Relaxed structures: Im-3m Li(100) on P63/mmc Mo2GaC(0001)

10 cells of Li(100) on 15 of Mo2GaC(0001), with [013] along [7-5-20]; the film is strained by +1.9% and −2.0% in the plane and +0.3% along its normal. The learned potential PET-MAD placed the film on the substrate, for up to three pairs of terminations. DFT then relaxed up to 6 Å on each side of the interface, with the rest of the substrate held and the rest of the film rigid, and the same atoms of each slab alone.

The interface (C30Ga30Li70Mo60), relaxed in r2SCAN+rVV10:
190
Lattice="-3.0461 10.5521 0 -10.6615 -2.638 0 0 0 36" pbc="T T F"
Ga -10.659 -0.876 6.522
Ga -7.613 -0.876 6.522
Ga -4.566 -0.876 6.522
Ga -9.136 1.762 6.522
Ga -6.09 1.762 6.522
Ga -3.044 1.762 6.522
Ga -10.659 4.4 6.522
Ga -7.613 4.4 6.522
Ga -4.566 4.4 6.522
Ga -1.52 4.4 6.522
Ga -12.182 7.038 6.522
Ga -9.136 7.038 6.522
Ga -6.09 7.038 6.522
Ga -3.043 7.038 6.522
Ga -4.566 9.676 6.522
Mo -9.136 -1.753 8.609
Mo -10.659 0.886 8.609
Mo -7.613 0.886 8.609
Mo -4.567 0.886 8.609
Mo -1.521 0.886 8.609
Mo -12.182 3.524 8.609
Mo -9.136 3.524 8.609
Mo -6.09 3.524 8.609
Mo -3.044 3.524 8.609
Mo -10.659 6.162 8.609
Mo -7.613 6.162 8.609
Mo -4.567 6.162 8.609
Mo -9.136 8.8 8.609
Mo -6.09 8.8 8.609
Mo -3.044 8.8 8.609
C -10.662 -2.633 9.771
C -9.139 0.005 9.771
C -6.093 0.005 9.771
C -3.046 0.005 9.771
C -10.662 2.643 9.771
C -7.615 2.643 9.771
C -4.569 2.643 9.771
C -1.523 2.643 9.771
C -12.185 5.281 9.771
C -9.139 5.281 9.771
C -6.093 5.281 9.771
C -3.046 5.281 9.771
C -10.662 7.919 9.771
C -7.615 7.919 9.771
C -4.569 7.919 9.771
Mo -10.66 -0.875 10.954
Mo -7.613 -0.875 10.954
Mo -4.567 -0.875 10.954
Mo -9.137 1.764 10.954
Mo -6.09 1.763 10.954
Mo -3.044 1.763 10.954
Mo -10.66 4.402 10.954
Mo -7.614 4.402 10.954
Mo -4.567 4.402 10.954
Mo -1.521 4.402 10.954
Mo -12.183 7.039 10.954
Mo -9.137 7.04 10.954
Mo -6.09 7.04 10.954
Mo -3.044 7.04 10.954
Mo -4.567 9.678 10.954
Ga -9.138 -1.759 13.05
Ga -10.662 0.879 13.05
Ga -7.615 0.879 13.05
Ga -4.569 0.879 13.05
Ga -1.523 0.879 13.05
Ga -12.184 3.517 13.05
Ga -9.138 3.517 13.05
Ga -6.092 3.517 13.05
Ga -3.046 3.517 13.05
Ga -10.662 6.155 13.05
Ga -7.615 6.155 13.05
Ga -4.569 6.155 13.05
Ga -9.138 8.793 13.05
Ga -6.092 8.793 13.05
Ga -3.046 8.793 13.05
Mo -10.662 -0.88 15.106
Mo -7.604 -0.881 15.136
Mo -4.581 -0.868 15.145
Mo -9.143 1.773 15.137
Mo -3.069 1.763 15.131
Mo -1.54 4.406 15.124
Mo -6.113 7.043 15.143
Mo -3.042 7.039 15.135
Mo -4.571 9.677 15.116
Mo -6.097 1.773 15.156
Mo -10.667 4.401 15.173
Mo -7.623 4.404 15.168
Mo -4.598 4.393 15.152
Mo -12.164 7.017 15.155
Mo -9.141 7.035 15.17
C -9.13 0.013 16.287
C -6.09 0.029 16.326
C -3.05 0.02 16.309
C -10.685 2.635 16.336
C -7.609 2.638 16.346
C -4.581 2.638 16.346
C -1.54 2.635 16.273
C -3.085 5.266 16.3
C -13.7 7.905 16.287
C -4.564 7.921 16.291
C -12.181 5.269 16.372
C -9.125 5.276 16.37
C -6.1 5.273 16.352
C -10.648 7.901 16.355
C -7.631 7.936 16.354
Mo -9.146 -1.746 17.391
Mo -10.677 0.841 17.387
Mo -1.5 0.889 17.396
Mo -12.248 3.473 17.434
Mo -9.149 3.481 17.447
Mo -3.034 3.501 17.432
Mo -4.577 6.187 17.433
Mo -6.065 8.817 17.403
Mo -3.058 8.81 17.428
Mo -7.629 0.871 17.452
Mo -4.551 0.882 17.467
Mo -6.088 3.517 17.477
Mo -10.634 6.134 17.487
Mo -7.585 6.184 17.471
Mo -9.147 8.847 17.455
Li -10.934 4.012 19.645
Li -12.048 7.048 19.647
Li -4.342 -0.968 19.741
Li -9.396 1.44 19.68
Li -8.694 5.04 19.73
Li -3.512 5.139 19.671
Li -5.982 7.345 19.72
Li -10.578 -1.11 19.757
Li -7.853 -1.037 19.769
Li -2.753 1.519 19.782
Li -7.497 2.819 19.755
Li -4.666 2.801 19.785
Li -1.361 3.996 19.836
Li -9.031 7.433 19.816
Li -4.478 9.738 19.809
Li -6.135 0.719 19.947
Li -2.91 7.463 19.889
Li -6.088 5.008 19.975
Li -10.734 5.901 21.755
Li -9.4 3.297 21.942
Li -12.23 3.348 22.123
Li -8.711 0.582 22.279
Li -3.777 4.359 22.28
Li -13.165 7.401 22.312
Li -3.856 0.226 22.358
Li -1.185 2.232 22.378
Li -6.235 2.774 22.383
Li -7.666 5.989 22.379
Li -4.818 7.666 22.364
Li -9.692 8.834 22.413
Li -9.252 -1.193 24.364
Li -6.358 0.654 24.364
Li -11.232 1.709 24.364
Li -3.464 2.5 24.364
Li -8.338 3.556 24.364
Li -5.444 5.402 24.364
Li -10.318 6.457 24.364
Li -2.551 7.249 24.364
Li -7.425 8.304 24.364
Li -4.531 10.151 24.364
Li -3.923 0.129 26.053
Li -8.797 1.184 26.053
Li -1.03 1.975 26.053
Li -5.903 3.031 26.053
Li -10.777 4.086 26.053
Li -3.01 4.877 26.053
Li -7.883 5.932 26.053
Li -12.757 6.988 26.053
Li -4.99 7.779 26.053
Li -9.863 8.834 26.053
Li -9.255 -1.185 27.733
Li -6.362 0.662 27.733
Li -11.235 1.717 27.733
Li -3.468 2.508 27.733
Li -8.342 3.563 27.733
Li -5.448 5.41 27.733
Li -10.322 6.465 27.733
Li -2.554 7.257 27.733
Li -7.428 8.312 27.733
Li -4.534 10.158 27.733
Li -3.929 0.135 29.586
Li -8.803 1.19 29.586
Li -1.035 1.982 29.586
Li -5.909 3.037 29.586
Li -10.783 4.092 29.586
Li -3.015 4.884 29.586
Li -7.889 5.939 29.586
Li -12.763 6.994 29.586
Li -4.995 7.785 29.586
Li -9.869 8.841 29.586

The strained slab of Im-3m Li(100) alone (Li70), relaxed in r2SCAN+rVV10:
70
Lattice="-3.0461 10.5521 0 -10.6615 -2.638 0 0 0 24" pbc="T T F"
Li -4.041 0.084 6.777
Li -8.915 1.14 6.777
Li -1.147 1.931 6.777
Li -6.021 2.986 6.777
Li -10.895 4.041 6.777
Li -3.127 4.833 6.777
Li -8.001 5.888 6.777
Li -12.875 6.943 6.777
Li -5.107 7.735 6.777
Li -9.981 8.79 6.777
Li -9.367 -1.236 8.63
Li -6.474 0.611 8.63
Li -11.347 1.666 8.63
Li -3.58 2.457 8.63
Li -8.454 3.512 8.63
Li -5.56 5.359 8.63
Li -10.434 6.414 8.63
Li -2.666 7.205 8.63
Li -7.54 8.261 8.63
Li -4.646 10.107 8.63
Li -4.035 0.079 10.311
Li -8.909 1.134 10.311
Li -1.141 1.925 10.311
Li -6.015 2.98 10.311
Li -10.889 4.036 10.311
Li -3.121 4.827 10.311
Li -7.995 5.882 10.311
Li -12.869 6.937 10.311
Li -5.101 7.729 10.311
Li -9.975 8.784 10.311
Li -9.364 -1.243 12.001
Li -6.47 0.603 12.001
Li -11.344 1.658 12.001
Li -3.576 2.45 12.001
Li -8.45 3.505 12.001
Li -5.556 5.352 12.001
Li -10.43 6.407 12.001
Li -2.663 7.198 12.001
Li -7.536 8.254 12.001
Li -4.643 10.1 12.001
Li -4.035 0.078 13.69
Li -8.909 1.133 13.69
Li -1.141 1.925 13.69
Li -6.015 2.98 13.69
Li -10.889 4.035 13.69
Li -3.121 4.827 13.69
Li -7.995 5.882 13.69
Li -12.869 6.937 13.69
Li -5.101 7.729 13.69
Li -9.975 8.784 13.69
Li -9.367 -1.236 15.371
Li -6.473 0.611 15.371
Li -11.347 1.666 15.371
Li -3.58 2.458 15.371
Li -8.453 3.513 15.371
Li -5.56 5.359 15.371
Li -10.433 6.415 15.371
Li -2.666 7.206 15.371
Li -7.54 8.261 15.371
Li -4.646 10.108 15.371
Li -4.041 0.085 17.224
Li -8.915 1.14 17.224
Li -1.147 1.931 17.224
Li -6.021 2.987 17.224
Li -10.895 4.042 17.224
Li -3.127 4.833 17.224
Li -8.001 5.888 17.224
Li -12.875 6.944 17.224
Li -5.107 7.735 17.224
Li -9.981 8.79 17.224

The interface (C30Ga30Li70Mo60), relaxed in r2SCAN+rVV10:
190
Lattice="-3.0461 10.5521 0 -10.6615 -2.638 0 0 0 35.84" pbc="T T F"
Mo -10.659 -0.876 6.506
Mo -7.612 -0.876 6.506
Mo -4.566 -0.876 6.506
Mo -9.136 1.762 6.506
Mo -6.089 1.762 6.506
Mo -3.043 1.762 6.506
Mo -10.659 4.4 6.506
Mo -7.612 4.4 6.506
Mo -4.566 4.4 6.506
Mo -1.52 4.4 6.506
Mo -12.182 7.038 6.506
Mo -9.136 7.038 6.506
Mo -6.089 7.038 6.506
Mo -3.043 7.038 6.506
Mo -4.566 9.676 6.506
C -10.661 -2.634 7.599
C -9.138 0.004 7.599
C -6.091 0.004 7.599
C -3.045 0.004 7.599
C -10.661 2.642 7.599
C -7.615 2.642 7.599
C -4.569 2.642 7.599
C -1.522 2.642 7.599
C -12.184 5.28 7.599
C -9.138 5.28 7.599
C -6.091 5.28 7.599
C -3.045 5.28 7.599
C -10.661 7.918 7.599
C -7.615 7.918 7.599
C -4.569 7.918 7.599
Mo -9.136 -1.757 8.836
Mo -10.659 0.881 8.836
Mo -7.613 0.881 8.836
Mo -4.567 0.881 8.836
Mo -1.521 0.881 8.836
Mo -12.182 3.519 8.836
Mo -9.136 3.519 8.836
Mo -6.09 3.519 8.836
Mo -3.044 3.519 8.836
Mo -10.659 6.157 8.836
Mo -7.613 6.157 8.836
Mo -4.567 6.157 8.836
Mo -9.136 8.795 8.836
Mo -6.09 8.795 8.836
Mo -3.044 8.795 8.836
Ga -10.662 -0.879 10.919
Ga -7.615 -0.879 10.919
Ga -4.569 -0.879 10.919
Ga -9.138 1.759 10.919
Ga -6.092 1.759 10.919
Ga -3.046 1.759 10.919
Ga -10.662 4.397 10.919
Ga -7.615 4.397 10.919
Ga -4.569 4.397 10.919
Ga -1.523 4.397 10.919
Ga -12.184 7.035 10.919
Ga -9.138 7.035 10.919
Ga -6.092 7.035 10.919
Ga -3.046 7.035 10.919
Ga -4.569 9.673 10.919
Mo -9.136 -1.759 12.993
Mo -10.655 0.882 13.019
Mo -7.62 0.888 13.022
Mo -4.579 0.891 13.001
Mo -1.525 0.884 12.989
Mo -12.176 3.516 13.019
Mo -9.14 3.5 13.042
Mo -6.094 3.508 12.994
Mo -3.023 3.528 13.002
Mo -10.664 6.141 13.001
Mo -7.626 6.152 12.982
Mo -4.565 6.159 12.984
Mo -9.142 8.8 12.993
Mo -6.106 8.801 12.979
Mo -3.048 8.785 12.983
C -9.136 0.005 14.193
C -6.096 0.016 14.185
C -3.051 -0.004 14.16
C -10.656 2.631 14.212
C -7.627 2.629 14.226
C -4.57 2.644 14.166
C -1.524 2.657 14.187
C -12.184 5.27 14.184
C -9.146 5.254 14.198
C -6.09 5.28 14.156
C -3.026 5.278 14.179
C -10.664 7.904 14.158
C -7.627 7.924 14.152
C -4.587 7.913 14.152
C -3.056 10.535 14.152
Mo -10.668 -0.901 15.302
Mo -7.608 -0.894 15.325
Mo -4.569 -0.875 15.328
Mo -3.057 1.756 15.317
Mo -7.566 4.425 15.31
Mo -4.554 4.402 15.308
Mo -12.195 7.034 15.319
Mo -9.136 7.021 15.317
Mo -3.071 7.043 15.317
Mo -6.107 7.055 15.308
Mo -4.579 9.666 15.314
Mo -9.155 1.738 15.395
Mo -6.093 1.774 15.366
Mo -10.686 4.399 15.367
Mo -1.512 4.409 15.4
Ga -10.695 6.269 17.442
Ga -9.149 -1.717 17.467
Ga -7.431 0.712 17.494
Ga -1.609 0.703 17.506
Ga -4.543 0.938 17.467
Ga -10.482 2.813 17.513
Ga -3.086 3.417 17.48
Ga -5.863 3.693 17.468
Ga -7.68 6.034 17.462
Ga -4.833 6.308 17.523
Ga -9.061 8.665 17.47
Ga -6.129 8.829 17.474
Ga -3.037 8.807 17.502
Ga -10.927 0.363 17.576
Ga -2.234 6.064 17.634
Li -8.22 3.373 17.883
Li -9.226 1.305 19.332
Li -11.017 4.489 19.292
Li -7.58 -1.147 19.446
Li -4.653 -0.762 19.424
Li -5.989 1.943 19.429
Li -3.035 1.782 19.548
Li -4.306 4.543 19.467
Li -9.155 6.843 19.486
Li -12.251 7.069 19.462
Li -6.325 7.244 19.525
Li -1.413 4.393 19.629
Li -4.729 9.662 19.611
Li -10.66 -1.118 19.757
Li -7.014 4.737 19.829
Li -3.28 7.195 19.805
Li -9.234 3.441 21.137
Li -7.261 0.698 21.452
Li -10.888 6.131 21.672
Li -8.761 8.504 21.717
Li -8.484 -1.719 22.32
Li -4.335 0.417 22.269
Li -12.069 3.682 22.342
Li -3.205 9.527 22.328
Li -1.769 2.035 22.379
Li -3.963 4.703 22.4
Li -5.747 7.6 22.372
Li -9.957 1.051 22.518
Li -6.549 3.149 22.525
Li -8.275 5.777 22.532
Li -10.149 -1.263 24.422
Li -2.381 -0.472 24.422
Li -7.255 0.584 24.422
Li -4.361 2.43 24.422
Li -9.235 3.485 24.422
Li -1.467 4.277 24.422
Li -6.341 5.332 24.422
Li -11.215 6.387 24.422
Li -3.447 7.179 24.422
Li -8.321 8.234 24.422
Li -7.714 -1.788 26.111
Li -4.82 0.059 26.111
Li -9.694 1.114 26.111
Li -1.926 1.905 26.111
Li -6.8 2.96 26.111
Li -11.674 4.016 26.111
Li -3.906 4.807 26.111
Li -8.78 5.862 26.111
Li -5.886 7.709 26.111
Li -2.992 9.556 26.111
Li -10.152 -1.255 27.791
Li -2.384 -0.464 27.791
Li -7.258 0.591 27.791
Li -4.364 2.438 27.791
Li -9.238 3.493 27.791
Li -1.471 4.285 27.791
Li -6.344 5.34 27.791
Li -11.218 6.395 27.791
Li -3.451 7.186 27.791
Li -8.324 8.242 27.791
Li -7.72 -1.782 29.644
Li -4.826 0.065 29.644
Li -9.7 1.12 29.644
Li -1.932 1.912 29.644
Li -6.806 2.967 29.644
Li -11.68 4.022 29.644
Li -3.912 4.813 29.644
Li -8.786 5.869 29.644
Li -5.892 7.715 29.644
Li -2.998 9.562 29.644
